Relaxed point defects in TiSi5N8 (Pm)

Each is one defect in a periodic cell, named by the atoms that it adds and removes. Nearby atoms may have rearranged, and its site needn't be the most stable one. Unless it was free, the lattice is the bulk crystal's, which may come from another functional.

N in place of one Ti atom (N49Si30Ti5, charge +2, atomic moments summing to 0.7 μB), loosely relaxed in r2SCAN:
84
Lattice="3.8948 -5.8941 -6.6334 3.9327 -5.8941 6.6558 -7.8275 -5.8941 -0.0225" pbc="T T T"
Si -1.408 -10.313 -5.43
Si 1.639 -7.354 -5.098
N 2.471 -8.826 -4.592
N 2.486 -5.89 -4.636
N -2.898 -13.26 -4.529
N -2.896 -10.313 -4.515
N 0.006 -10.311 -4.415
N 0.046 -7.355 -4.35
Si -3.703 -11.786 -4.015
Si -3.688 -8.846 -4.02
Si 4.132 -8.827 -4.001
Si -0.254 -13.253 -2.727
Si -0.237 -10.29 -2.71
Si -0.334 -7.304 -2.679
Si -0.339 -4.481 -2.683
N -3.786 -11.805 -2.273
N -3.767 -8.943 -2.283
N 4.052 -8.752 -2.265
N -3.856 -5.913 -2.275
N -1.056 -14.74 -2.248
N -1.01 -11.765 -2.194
N -1.01 -8.806 -2.165
N -1.19 -5.893 -2.239
N 1.321 -13.232 -2.052
N 1.353 -10.19 -2.05
Ti -5.534 -8.988 -1.603
N 1.155 -7.052 -1.607
N 1.157 -4.742 -1.621
Ti 2.297 -11.738 -1.528
Ti 2.304 -8.697 -1.539
Si -2.425 -11.788 -1.184
Si 5.386 -11.791 -1.156
Si -2.44 -8.844 -1.162
Si 5.4 -8.839 -1.163
Si -2.551 -5.893 -1.15
N 1.496 -5.895 -1.054
N -2.422 -13.267 -0.226
N 5.396 -13.263 -0.185
N -2.442 -10.319 -0.225
N 5.4 -10.31 -0.195
N -2.463 -7.37 -0.21
N -2.451 -4.417 -0.202
N 2.263 -5.892 0.083
N -5.322 -8.802 0.248
N 2.542 -14.726 0.343
N 2.542 -8.884 0.311
N -5.317 -5.879 0.278
N 2.569 -11.796 0.364
Si 2.47 -7.414 1.179
Si -5.31 -7.335 1.192
Si 2.468 -4.365 1.162
Si 2.544 -13.27 1.262
Si 2.54 -10.339 1.269
Si -2.276 -13.259 1.52
Si -2.282 -10.327 1.517
Si -2.28 -7.37 1.538
Si -2.28 -4.415 1.548
Si 5.575 -10.322 1.55
N -1.429 -14.74 2.038
N -1.427 -11.794 2.004
N -1.429 -8.853 1.999
N -1.42 -5.893 2.008
N -3.948 -10.374 2.119
N 1.016 -7.362 2.103
N 1.019 -4.419 2.102
N 1.046 -13.262 2.168
N 1.039 -10.318 2.155
N -3.896 -7.377 2.196
N 3.889 -7.321 2.156
N 3.978 -10.308 2.298
Si 0.22 -8.848 2.644
Si 0.219 -5.89 2.649
Si 0.221 -11.793 2.654
Si -4.189 -10.332 3.858
Si 3.65 -7.397 3.891
N 0.155 -8.819 4.367
N 0.158 -5.857 4.372
N 2.885 -5.924 4.429
N -2.582 -13.415 4.498
N -2.609 -10.326 4.508
N 2.894 -8.875 4.458
Ti -1.686 -11.847 5.052
Ti -1.615 -8.85 5.081
Si 1.468 -8.842 5.487

N in place of one Ti atom (N49Si30Ti5, charge -2, atomic moments summing to 0.8 μB), loosely relaxed in r2SCAN:
84
Lattice="3.8948 -5.8941 -6.6334 3.9327 -5.8941 6.6558 -7.8275 -5.8941 -0.0225" pbc="T T T"
Si -1.428 -10.329 -5.422
Si 1.634 -7.356 -5.111
N 2.493 -5.901 -4.686
N 2.477 -8.832 -4.627
N -2.905 -13.27 -4.522
N -2.909 -10.321 -4.529
N 0.005 -10.315 -4.423
N 0.011 -7.372 -4.437
Si -3.695 -8.857 -3.997
Si 4.142 -8.84 -3.974
Si -3.724 -11.795 -3.918
Si -0.274 -13.232 -2.701
Si -0.266 -10.286 -2.701
Si -0.357 -7.335 -2.749
Si -0.353 -4.467 -2.749
N -1.262 -5.899 -2.377
N -3.834 -11.783 -2.275
N -3.802 -8.827 -2.284
N -1.106 -8.825 -2.259
N 4.035 -8.848 -2.26
N -1.044 -14.732 -2.197
N -1.042 -11.76 -2.177
N 1.31 -13.207 -2.039
N 1.312 -10.116 -2.032
N -6.53 -7.6 -2.009
N 1.092 -7.075 -1.838
N 1.09 -4.729 -1.833
Ti 2.273 -11.666 -1.575
Ti -5.546 -9.173 -1.53
Ti 2.274 -8.532 -1.526
Si -2.57 -11.781 -1.212
Si 5.377 -11.797 -1.171
Si -2.48 -8.845 -1.189
Si 5.36 -8.832 -1.165
Si -2.527 -5.899 -1.195
N 0.961 -5.903 -1.066
N -2.418 -13.271 -0.215
N 5.384 -13.276 -0.207
N -2.42 -10.296 -0.212
N 5.389 -10.322 -0.208
N -2.44 -7.359 -0.217
N -2.447 -4.429 -0.22
N 2.525 -14.74 0.327
N 2.521 -11.771 0.319
N -5.279 -8.871 0.324
N 2.533 -8.807 0.337
N -5.303 -5.916 0.314
N 2.707 -5.888 0.371
Si 2.513 -13.256 1.213
Si 2.519 -10.286 1.211
Si -5.318 -7.395 1.214
Si 2.561 -7.304 1.221
Si 2.559 -4.477 1.228
Si -2.271 -13.274 1.524
Si -2.275 -10.314 1.527
Si 5.569 -10.333 1.542
Si -2.28 -7.362 1.538
Si -2.278 -4.415 1.539
N -1.412 -14.756 2.007
N -1.42 -11.794 2.006
N -1.414 -8.833 2.01
N -1.421 -5.885 2.023
N 1.021 -13.263 2.125
N 1.023 -10.31 2.125
N 1.043 -7.364 2.135
N 1.046 -4.418 2.143
N -3.86 -10.281 2.246
N 3.947 -10.312 2.222
N -3.89 -7.359 2.218
N 3.97 -7.404 2.263
Si 0.241 -8.828 2.637
Si 0.253 -5.889 2.633
Si 0.226 -11.788 2.652
Si -4.153 -10.321 3.93
Si 3.687 -7.427 3.951
N 0.069 -11.788 4.373
N 2.821 -8.87 4.401
N 0.133 -8.849 4.362
N 0.152 -5.898 4.363
N 2.902 -5.928 4.455
N -2.6 -10.368 4.633
Ti -1.673 -11.925 5.101
Ti -1.627 -8.843 5.075
Si 1.456 -8.851 5.464

N in place of one Ti atom (N49Si30Ti5, charge -4, atomic moments summing to 0.7 μB), loosely relaxed in r2SCAN:
84
Lattice="3.8948 -5.8941 -6.6334 3.9327 -5.8941 6.6558 -7.8275 -5.8941 -0.0225" pbc="T T T"
Si -1.441 -10.342 -5.375
Si 1.633 -7.394 -5.091
N 2.581 -5.995 -4.814
N 2.495 -8.877 -4.642
N -2.887 -13.301 -4.486
N -2.917 -10.325 -4.491
N 0.001 -10.33 -4.391
N -0.003 -7.378 -4.439
Si -3.699 -8.837 -3.981
Si -3.729 -11.826 -3.914
Si 4.143 -8.859 -3.936
N 2.019 -4.416 -3.005
Si -0.462 -4.491 -2.757
Si -0.289 -13.263 -2.663
Si -0.253 -10.311 -2.662
Si -0.244 -7.374 -2.703
N -3.784 -11.813 -2.28
N -3.754 -8.734 -2.267
N -1.208 -5.957 -2.256
N -1.073 -8.851 -2.201
N 4.055 -8.878 -2.239
N -1.053 -14.758 -2.147
N -1.027 -11.785 -2.134
N 1.275 -7.278 -2.102
N 1.297 -13.263 -2.021
N 1.319 -10.22 -2.021
N -6.549 -7.546 -1.967
N 1.076 -4.549 -2.047
Ti 2.268 -11.724 -1.555
Ti -5.514 -9.117 -1.523
Ti 2.267 -8.591 -1.537
Si -2.567 -11.796 -1.203
Si -2.463 -8.848 -1.171
Si -2.53 -5.931 -1.16
Si 5.362 -11.792 -1.093
Si 5.337 -8.869 -1.103
N -2.465 -13.261 -0.209
N 5.329 -13.31 -0.187
N -2.436 -10.309 -0.19
N -2.448 -7.377 -0.169
N -2.477 -4.453 -0.192
N 5.362 -10.336 -0.119
N 2.473 -11.783 0.331
N 2.501 -14.754 0.37
N -5.272 -8.894 0.386
N 2.469 -8.808 0.379
N -5.301 -5.932 0.362
N 2.56 -5.898 0.393
Si 2.511 -13.252 1.241
Si 2.488 -10.287 1.203
Si 2.524 -7.308 1.226
Si 2.53 -4.506 1.248
Si -5.317 -7.428 1.251
Si -2.268 -13.273 1.513
Si -2.293 -10.325 1.549
Si -2.287 -7.378 1.577
Si -2.281 -4.435 1.567
N -1.314 -14.673 1.847
Si 5.593 -10.347 1.78
N -1.421 -11.789 2.015
N -1.425 -8.849 2.032
N -1.42 -5.907 2.05
N 1.042 -13.243 2.163
N 1.011 -10.321 2.169
N 3.863 -10.349 2.231
N 1.027 -7.382 2.204
N 1.038 -4.438 2.198
N -3.871 -10.313 2.278
N -3.891 -7.373 2.26
N 3.967 -7.419 2.28
Si 0.216 -11.796 2.678
Si 0.225 -8.844 2.673
Si 0.253 -5.903 2.69
Si -4.177 -10.346 3.959
Si 3.672 -7.439 3.972
N 0.073 -11.774 4.401
N 0.093 -8.881 4.393
N 2.775 -8.878 4.438
N 0.151 -5.916 4.411
N 2.877 -5.943 4.493
N -2.623 -10.389 4.667
Ti -1.668 -11.913 5.146
Ti -1.652 -8.874 5.126
Si 1.412 -8.865 5.496

N in place of one Si atom (N49Si29Ti6, charge +1), loosely relaxed in r2SCAN:
84
Lattice="3.8948 -5.8941 -6.6334 3.9327 -5.8941 6.6558 -7.8275 -5.8941 -0.0225" pbc="T T T"
Si -1.49 -10.355 -5.36
Si 1.601 -7.361 -5.07
N 2.443 -8.845 -4.566
N 2.463 -5.891 -4.606
N -2.919 -13.284 -4.494
N -2.952 -10.316 -4.492
N -0.012 -7.399 -4.397
N -0.022 -10.472 -4.251
Si -3.713 -11.803 -3.999
Si -3.725 -8.836 -3.975
Si 4.11 -8.85 -3.939
N -0.109 -10.674 -2.9
Si -0.26 -13.317 -2.767
Si -0.306 -7.342 -2.684
Si -0.28 -4.401 -2.72
N -0.983 -11.709 -2.403
N -1.141 -14.726 -2.267
N -3.711 -11.8 -2.282
N -3.797 -8.856 -2.254
N -3.808 -5.883 -2.253
N 1.028 -10.47 -2.228
N 3.919 -8.868 -2.21
N -1.074 -5.844 -2.189
N -1.026 -8.722 -2.08
N 1.318 -7.3 -2.094
N 1.301 -4.418 -2.067
N 1.254 -13.293 -1.985
Ti 2.069 -8.886 -1.632
Ti -5.564 -8.825 -1.569
Ti 2.345 -5.87 -1.551
Ti 2.244 -11.816 -1.536
Si -2.382 -11.708 -1.206
Si -2.43 -8.813 -1.174
Si 5.316 -8.821 -1.159
Si -2.47 -5.884 -1.158
Si 5.359 -11.783 -1.137
N -2.36 -13.213 -0.259
N 5.392 -13.253 -0.164
N -2.405 -10.297 -0.207
N 5.38 -10.297 -0.19
N -2.463 -7.342 -0.188
N -2.468 -4.411 -0.149
N 2.485 -11.811 0.339
N -5.337 -8.858 0.32
N 2.424 -8.867 0.265
N 2.486 -5.899 0.339
N 2.568 -14.783 0.415
N -5.315 -5.902 0.357
Si 2.493 -10.319 1.225
Si -5.328 -7.397 1.216
Si 2.484 -7.39 1.197
Si 2.498 -4.432 1.24
Si 2.496 -13.28 1.27
Si -2.272 -13.248 1.519
Si -2.274 -10.315 1.544
Si -2.262 -7.384 1.536
Si 5.542 -10.303 1.566
Si -2.22 -4.436 1.574
N -1.432 -14.724 2.015
N -1.427 -11.785 2.028
N -1.419 -8.845 2.034
N -1.418 -5.909 2.056
N 1.011 -13.266 2.166
N -3.896 -10.321 2.208
N 1.026 -10.322 2.167
N 3.917 -10.312 2.22
N -3.878 -7.394 2.189
N 1.029 -7.383 2.169
N 3.919 -7.393 2.188
N 1.018 -4.427 2.186
Si 0.222 -11.789 2.675
Si 0.229 -8.854 2.677
Si 0.245 -5.912 2.686
Si -4.206 -10.318 3.904
Si 3.629 -7.363 3.905
N 0.135 -8.85 4.408
N 0.111 -5.913 4.409
N 2.826 -5.893 4.417
N 2.855 -8.831 4.451
N -2.635 -13.236 4.576
N -2.659 -10.295 4.637
Ti -1.641 -11.78 5.107
Ti -1.608 -8.867 5.15
Si 1.474 -8.831 5.507

N in place of one Si atom (N49Si29Ti6, charge -1), loosely relaxed in r2SCAN:
84
Lattice="3.8948 -5.8941 -6.6334 3.9327 -5.8941 6.6558 -7.8275 -5.8941 -0.0225" pbc="T T T"
Si -1.398 -10.343 -5.244
Si 1.597 -7.35 -5.078
N 2.451 -8.839 -4.593
N 2.476 -5.884 -4.613
N -2.918 -13.276 -4.496
N -2.938 -10.31 -4.483
N -0.004 -7.288 -4.431
N 0.061 -10.478 -4.241
Si -3.702 -11.788 -3.997
Si -3.705 -8.827 -3.961
Si 4.107 -8.845 -3.947
N 0.163 -11.018 -2.872
Si -0.255 -13.372 -2.737
Si -0.348 -7.35 -2.718
Si -0.287 -4.403 -2.741
N -1.134 -14.783 -2.26
N -3.721 -11.781 -2.28
N -0.949 -11.815 -2.346
N -1.253 -8.642 -2.32
N -3.81 -5.88 -2.258
N -3.877 -8.837 -2.243
N 3.95 -8.839 -2.234
N -1.085 -5.819 -2.209
N 1.259 -7.337 -2.057
N 1.29 -4.443 -2.083
N 1.248 -13.393 -1.95
N 0.889 -10.243 -2.015
Ti 2.121 -11.766 -1.657
Ti 2.107 -8.91 -1.583
Ti 2.318 -5.907 -1.566
Ti -5.608 -8.842 -1.547
Si 5.323 -11.782 -1.151
Si -2.355 -11.695 -1.234
Si -2.446 -8.772 -1.218
Si 5.316 -8.824 -1.176
Si -2.46 -5.878 -1.166
N -2.368 -13.214 -0.268
N 5.398 -13.25 -0.179
N -2.392 -10.271 -0.231
N 5.369 -10.301 -0.196
N -2.474 -7.321 -0.174
N -2.442 -4.404 -0.161
N 2.45 -11.795 0.261
N -5.342 -8.855 0.337
N 2.458 -8.847 0.305
N 2.492 -5.896 0.336
N -5.299 -5.886 0.402
N 2.606 -14.79 0.463
Si 2.503 -13.248 1.245
Si 2.49 -10.326 1.196
Si -5.313 -7.391 1.239
Si 2.497 -7.379 1.211
Si 2.505 -4.434 1.245
Si -2.262 -13.244 1.502
Si -2.267 -10.305 1.518
Si -2.274 -7.378 1.545
Si 5.544 -10.299 1.558
Si -2.256 -4.442 1.581
N -1.425 -14.722 1.998
N -1.424 -11.775 2.004
N -1.408 -8.842 2.021
N 0.994 -13.246 2.127
N -1.417 -5.909 2.081
N -3.884 -10.336 2.21
N 1.028 -10.318 2.157
N 3.914 -10.299 2.201
N -3.874 -7.449 2.211
N 1.037 -7.373 2.176
N 3.934 -7.375 2.199
N 1.017 -4.428 2.174
Si 0.218 -11.783 2.668
Si 0.234 -8.849 2.677
Si 0.242 -5.905 2.693
Si -4.185 -10.344 3.915
Si 3.635 -7.358 3.909
N 0.152 -8.852 4.402
N 2.867 -8.827 4.441
N 0.072 -5.893 4.407
N 2.807 -5.903 4.407
N -2.649 -13.226 4.607
N -2.644 -10.326 4.665
Ti -1.625 -11.797 5.163
Ti -1.58 -8.889 5.206
Si 1.485 -8.833 5.498

N in place of one Si atom (N49Si29Ti6, charge -3), loosely relaxed in r2SCAN:
84
Lattice="3.8948 -5.8941 -6.6334 3.9327 -5.8941 6.6558 -7.8275 -5.8941 -0.0225" pbc="T T T"
Si -1.524 -10.326 -5.514
Si 1.636 -7.391 -4.939
N -0.078 -10.394 -4.602
N -2.889 -13.247 -4.478
N -2.958 -10.308 -4.526
N 2.437 -5.835 -4.533
N -0.043 -7.343 -4.438
N 2.495 -8.558 -4.101
Si -3.732 -11.798 -3.974
Si -3.698 -8.813 -3.994
Si 4.135 -8.829 -3.892
Si -0.278 -10.331 -2.867
Si -0.358 -7.35 -2.751
Si -0.344 -4.415 -2.758
Si -0.311 -13.264 -2.711
N -3.817 -11.801 -2.252
N -1.114 -11.772 -2.268
N -1.115 -8.861 -2.311
N -3.781 -8.827 -2.263
N -1.162 -5.865 -2.27
N -1.069 -14.76 -2.223
N 4.133 -8.903 -2.178
N 1.223 -10.33 -2.082
N 1.222 -4.419 -2.046
N 1.163 -13.289 -1.894
Ti 2.341 -11.824 -1.894
Ti 2.253 -8.82 -1.852
N 1.128 -7.305 -1.936
Ti -5.556 -8.869 -1.563
Ti 2.221 -5.896 -1.539
Si -2.459 -11.777 -1.182
Si -2.434 -8.825 -1.161
Si -2.554 -5.901 -1.238
Si 5.418 -8.868 -1.102
Si 5.498 -11.81 -1.018
N -2.386 -13.255 -0.205
N -2.437 -10.302 -0.219
N -2.409 -7.315 -0.216
N -2.702 -4.506 -0.199
N 5.498 -13.303 -0.063
N 5.531 -10.308 -0.109
N 2.536 -11.787 0.202
N 2.531 -8.837 0.191
N -5.414 -5.927 0.248
N 2.461 -14.73 0.286
N -5.332 -8.843 0.327
N 2.519 -5.891 0.334
Si 2.509 -13.219 1.139
Si 2.509 -10.314 1.089
Si -5.337 -7.358 1.218
Si 2.536 -7.421 1.161
N -2.767 -4.955 1.234
Si 2.495 -4.428 1.248
Si -2.273 -13.241 1.546
Si -2.259 -10.258 1.544
Si -2.391 -6.856 1.548
Si 5.549 -10.282 1.624
N -1.434 -11.778 1.989
N -1.408 -8.878 2.036
N -1.429 -14.697 2.068
N 1.022 -13.252 2.093
N 1.051 -10.313 2.097
N -3.9 -10.322 2.202
N 3.901 -10.279 2.2
N 1.141 -7.407 2.175
N 3.934 -7.383 2.213
N -3.937 -7.323 2.225
N 1.024 -4.435 2.175
Si 0.229 -11.769 2.576
Si 0.208 -8.83 2.63
N -1.274 -6.281 2.7
Si 0.36 -5.964 2.807
Si -4.171 -10.323 3.899
Si 3.628 -7.404 3.919
N 0.089 -11.829 4.291
N 0.168 -8.826 4.388
N -2.619 -13.324 4.544
N 2.832 -8.857 4.49
N 0.36 -5.892 4.515
N 2.948 -5.915 4.5
N -2.611 -10.325 4.563
Ti -1.652 -11.819 5.019
Ti -1.627 -8.832 5.024
Si 1.435 -8.858 5.576

N in place of one Si atom (N49Si29Ti6, charge +2, atomic moments summing to 0.7 μB), loosely relaxed in r2SCAN:
84
Lattice="3.8948 -5.8941 -6.6334 3.9327 -5.8941 6.6558 -7.8275 -5.8941 -0.0225" pbc="T T T"
Si -1.503 -10.364 -5.365
Si 1.606 -7.353 -5.07
N 2.457 -5.891 -4.578
N -2.915 -13.277 -4.5
N -2.953 -10.315 -4.484
N 2.442 -8.836 -4.545
N -0.012 -7.378 -4.404
N -0.015 -10.496 -4.236
Si -3.712 -11.802 -3.992
Si -3.739 -8.835 -3.988
Si 4.126 -8.845 -3.951
N -0.06 -10.792 -2.926
Si -0.254 -13.356 -2.771
Si -0.32 -7.268 -2.713
Si -0.286 -4.383 -2.725
N -0.982 -11.735 -2.423
N -1.133 -14.746 -2.268
N -3.716 -11.793 -2.273
N -3.818 -8.846 -2.265
N 0.992 -10.466 -2.197
N 3.95 -8.846 -2.219
N -1.182 -8.656 -2.202
N -3.811 -5.877 -2.247
N -1.097 -5.811 -2.195
N 1.294 -4.45 -2.064
N 1.259 -13.305 -1.988
N 1.234 -7.375 -2.001
Ti 2.132 -8.915 -1.642
Ti -5.588 -8.842 -1.569
Ti 2.321 -5.908 -1.56
Ti 2.249 -11.835 -1.527
Si -2.382 -11.708 -1.202
Si 5.339 -8.821 -1.15
Si 5.366 -11.776 -1.134
Si -2.52 -8.784 -1.137
Si -2.479 -5.861 -1.149
N -2.347 -13.207 -0.26
N 5.396 -13.244 -0.158
N -2.368 -10.275 -0.214
N 5.386 -10.295 -0.184
N -2.452 -7.323 -0.173
N -2.461 -4.395 -0.143
N 2.48 -11.813 0.336
N -5.326 -8.859 0.312
N 2.437 -8.874 0.256
N 2.493 -5.9 0.322
N 2.58 -14.79 0.425
N -5.306 -5.905 0.357
Si 2.497 -10.318 1.227
Si -5.324 -7.398 1.213
Si 2.489 -7.392 1.19
Si 2.506 -4.436 1.232
Si 2.496 -13.282 1.265
Si -2.269 -13.242 1.519
Si -2.26 -10.31 1.553
Si 5.541 -10.301 1.57
Si -2.256 -7.379 1.552
Si -2.194 -4.426 1.568
N -1.436 -14.722 2.009
N -1.416 -11.782 2.025
N -1.411 -8.839 2.041
N -1.418 -5.901 2.072
N 1.027 -13.269 2.188
N -3.888 -10.325 2.199
N 1.032 -10.318 2.168
N 3.917 -10.306 2.22
N -3.875 -7.4 2.189
N 1.034 -7.378 2.165
N 3.92 -7.39 2.182
N 1.024 -4.425 2.178
Si 0.227 -11.783 2.682
Si 0.238 -8.849 2.68
Si 0.254 -5.908 2.689
Si -4.199 -10.332 3.897
Si 3.629 -7.359 3.897
N 0.14 -8.837 4.412
N 0.11 -5.893 4.414
N 2.825 -5.896 4.411
N 2.857 -8.821 4.452
N -2.636 -13.248 4.571
N -2.651 -10.305 4.63
Ti -1.644 -11.792 5.107
Ti -1.6 -8.883 5.151
Si 1.479 -8.817 5.51

N in place of one Si atom (N49Si29Ti6, charge -2, atomic moments summing to 0.7 μB), loosely relaxed in r2SCAN:
84
Lattice="3.8948 -5.8941 -6.6334 3.9327 -5.8941 6.6558 -7.8275 -5.8941 -0.0225" pbc="T T T"
Si -1.559 -10.294 -5.519
Si 1.636 -7.383 -4.95
N -0.063 -10.31 -4.629
N -2.875 -13.24 -4.481
N -2.956 -10.298 -4.513
N 2.443 -5.834 -4.541
N -0.044 -7.329 -4.437
N 2.491 -8.589 -4.162
Si -3.728 -11.796 -3.978
Si -3.7 -8.803 -3.983
Si 4.133 -8.821 -3.91
Si -0.269 -10.338 -2.859
Si -0.314 -13.275 -2.727
Si -0.344 -7.353 -2.749
Si -0.344 -4.416 -2.746
N -3.811 -11.793 -2.257
N -1.109 -11.778 -2.296
N -1.104 -8.871 -2.323
N -3.776 -8.819 -2.257
N -1.066 -14.764 -2.22
N 4.132 -8.872 -2.191
N -1.147 -5.872 -2.237
N 1.236 -10.331 -2.101
N 1.223 -4.416 -2.045
N 1.174 -13.292 -1.933
Ti 2.336 -11.821 -1.885
N 1.15 -7.313 -1.949
Ti 2.266 -8.823 -1.826
Ti -5.556 -8.866 -1.565
Ti 2.228 -5.892 -1.544
Si -2.453 -11.785 -1.193
Si -2.424 -8.844 -1.174
Si -2.515 -5.925 -1.184
Si 5.415 -8.859 -1.104
Si 5.475 -11.789 -1.033
N -2.376 -13.248 -0.201
N -2.416 -10.317 -0.224
N -2.376 -7.36 -0.188
N 5.465 -13.278 -0.076
N 5.509 -10.298 -0.112
N -2.677 -4.472 -0.15
N 2.517 -11.776 0.201
N 2.526 -8.833 0.197
N 2.437 -14.705 0.296
N -5.322 -8.838 0.321
N -5.407 -5.904 0.269
N 2.524 -5.889 0.33
Si 2.505 -10.308 1.097
Si 2.502 -13.197 1.154
Si -5.321 -7.356 1.215
Si 2.54 -7.412 1.164
N -2.938 -4.987 1.174
Si 2.493 -4.425 1.239
Si -2.272 -10.295 1.532
Si -2.27 -13.242 1.554
Si 5.543 -10.281 1.624
Si -2.254 -7.24 1.625
N -1.428 -11.773 2.021
N -1.423 -8.861 2.004
N -1.428 -14.698 2.074
N 1.024 -13.236 2.121
N 1.038 -10.303 2.11
N -3.898 -10.324 2.196
N 3.891 -10.281 2.209
N -3.908 -7.357 2.213
N 1.136 -7.402 2.171
N 3.935 -7.383 2.22
N 1.026 -4.426 2.164
Si 0.237 -11.762 2.623
Si 0.229 -8.821 2.639
N -1.292 -6.249 2.614
Si 0.345 -5.948 2.775
Si -4.176 -10.327 3.896
Si 3.625 -7.401 3.928
N 0.115 -11.804 4.35
N 0.137 -8.81 4.385
N -2.607 -10.329 4.549
N 2.817 -8.859 4.5
N 0.338 -5.867 4.486
N 2.935 -5.912 4.497
N -2.624 -13.316 4.558
Ti -1.651 -11.817 5.037
Ti -1.651 -8.833 5.049
Si 1.411 -8.813 5.561

Ti in place of one N atom (N47Si30Ti7, charge +1, atomic moments summing to 1.7 μB), loosely relaxed in r2SCAN:
84
Lattice="3.8948 -5.8941 -6.6334 3.9327 -5.8941 6.6558 -7.8275 -5.8941 -0.0225" pbc="T T T"
Si -1.42 -10.306 -5.433
Si 1.599 -7.347 -5.049
N -2.909 -13.276 -4.561
N 2.449 -8.819 -4.577
N -2.909 -10.304 -4.534
N 2.447 -5.871 -4.463
N -0.009 -10.306 -4.412
N -0.011 -7.349 -4.372
Si -3.635 -11.796 -4.015
Si -3.717 -8.843 -3.983
Si 4.119 -8.837 -3.987
Si -0.264 -13.246 -2.713
Si -0.282 -10.281 -2.703
Si -0.341 -7.358 -2.682
Si -0.201 -4.373 -2.655
N -3.684 -11.836 -2.311
N -3.869 -8.9 -2.26
N 4.038 -8.864 -2.268
N -1.07 -14.718 -2.226
N -1.014 -11.768 -2.181
N -1.137 -8.834 -2.23
N -1.105 -5.854 -2.125
N 1.312 -13.223 -2.049
N 1.294 -10.19 -2.033
Ti 2.323 -5.633 -1.898
N 1.098 -7.176 -1.778
Ti -5.663 -8.981 -1.572
Ti 2.248 -11.714 -1.508
Ti 2.259 -8.679 -1.533
Si -2.421 -11.794 -1.168
Si -2.522 -8.856 -1.174
Si 5.367 -8.838 -1.158
Si -2.568 -5.887 -1.169
Si 5.364 -11.771 -1.133
Ti 0.311 -5.62 -0.32
N -2.431 -13.265 -0.21
N -2.448 -10.319 -0.205
N 5.408 -10.31 -0.164
N -2.464 -7.364 -0.208
N -2.378 -4.412 -0.193
N 5.408 -13.236 -0.148
N 2.417 -5.882 0.226
N 2.539 -14.72 0.34
N -5.296 -8.833 0.296
N 2.526 -8.845 0.333
N -5.298 -5.885 0.304
N 2.52 -11.78 0.37
Si -5.3 -7.369 1.186
Si 2.514 -7.342 1.18
Si 2.542 -4.42 1.174
Si 2.508 -13.26 1.254
Si 2.516 -10.304 1.261
Si -2.289 -13.253 1.538
Si -2.282 -10.315 1.54
Si -2.296 -7.377 1.548
Si 5.545 -10.291 1.587
Si -2.301 -4.401 1.576
N -1.433 -14.722 2.028
N -1.427 -11.786 2.004
N -1.425 -8.839 2.019
N -1.399 -5.89 1.969
N 0.965 -4.445 2.023
N 1.002 -7.349 2.099
N 1.027 -13.262 2.179
N -3.906 -10.325 2.195
N 1.024 -10.309 2.156
N -3.897 -7.359 2.214
N 3.908 -7.331 2.198
N 3.939 -10.301 2.277
Si 0.214 -11.783 2.647
Si 0.228 -8.839 2.658
Si 0.226 -5.899 2.705
Si -4.185 -10.302 3.903
Si 3.62 -7.34 3.904
N 0.096 -11.779 4.366
N 0.153 -8.819 4.386
N 2.845 -8.812 4.429
N 0.125 -5.883 4.408
N 2.822 -5.872 4.41
N -2.665 -13.313 4.565
N -2.625 -10.32 4.592
Ti -1.677 -11.846 5.076
Ti -1.62 -8.837 5.086
Si 1.478 -8.81 5.49

Ti in place of one N atom (N47Si30Ti7, charge +3, atomic moments summing to 1.7 μB), loosely relaxed in r2SCAN:
84
Lattice="3.8948 -5.8941 -6.6334 3.9327 -5.8941 6.6558 -7.8275 -5.8941 -0.0225" pbc="T T T"
Si -1.451 -10.328 -5.448
Si 1.603 -7.361 -5.091
N 2.542 -8.865 -4.723
N -2.92 -13.267 -4.5
N -2.917 -10.325 -4.498
N 2.447 -5.896 -4.548
N -0.036 -10.334 -4.43
N -0.001 -7.398 -4.43
Si -3.707 -11.791 -3.981
Si -3.677 -8.84 -4.002
Si 4.14 -8.828 -3.899
Si -0.319 -13.276 -2.758
Si -0.304 -10.338 -2.719
Si -0.261 -7.413 -2.732
Si -0.216 -4.442 -2.697
N -3.783 -8.845 -2.265
N -3.728 -5.889 -2.274
N -1.097 -14.749 -2.241
N -3.844 -11.777 -2.242
N -1.114 -11.803 -2.24
N -1.07 -8.852 -2.206
N 4.04 -8.852 -2.21
N 1.251 -13.258 -2.081
N 1.283 -10.313 -2.08
N 1.341 -7.397 -2.13
N -0.963 -5.912 -2.133
Ti -5.574 -8.877 -1.774
Ti 2.201 -5.871 -1.628
Ti 2.255 -11.797 -1.539
Ti 2.282 -8.865 -1.5
Si -2.468 -11.799 -1.152
Si -2.444 -8.851 -1.153
Si -2.422 -5.921 -1.167
Si 5.358 -11.773 -1.146
Si 5.387 -8.845 -1.121
N -2.423 -13.27 -0.182
N 5.394 -13.251 -0.183
N -2.453 -10.324 -0.2
N 5.417 -10.315 -0.161
N -2.436 -7.38 -0.204
N -2.302 -4.416 -0.189
Ti -0.029 -3.689 0.037
N -5.542 -8.891 0.198
N 2.511 -14.751 0.31
N 2.536 -11.791 0.347
N -5.343 -5.906 0.282
N 2.424 -5.909 0.26
N 2.518 -8.86 0.368
Si 2.514 -13.28 1.215
Si -5.361 -7.383 1.161
Si 2.48 -7.377 1.222
Si 2.53 -4.448 1.192
Si 2.515 -10.331 1.259
Si -2.273 -10.326 1.55
Si -2.3 -7.396 1.545
Si -2.291 -13.259 1.571
Si 5.561 -10.319 1.575
Si -2.326 -4.459 1.597
N -1.431 -8.854 2.026
N -1.444 -5.917 2.024
N 0.956 -4.421 2.045
N -1.456 -14.748 2.139
N 1.038 -13.27 2.149
N -1.424 -11.795 2.052
N -3.916 -10.319 2.179
N 1.035 -10.319 2.161
N -3.94 -7.422 2.157
N 1.017 -7.372 2.158
N 3.899 -7.353 2.225
N 3.958 -10.313 2.271
Si 0.222 -8.854 2.643
Si 0.246 -11.792 2.65
Si 0.199 -5.923 2.674
Si -4.188 -10.315 3.9
Si 3.643 -7.334 3.925
N 0.146 -8.842 4.372
N 0.135 -5.865 4.386
N 2.846 -5.892 4.435
N -2.595 -13.268 4.535
N -2.615 -10.336 4.557
N 2.96 -8.856 4.598
Ti -1.576 -11.789 5.047
Ti -1.648 -8.841 5.055
Si 1.419 -8.822 5.486
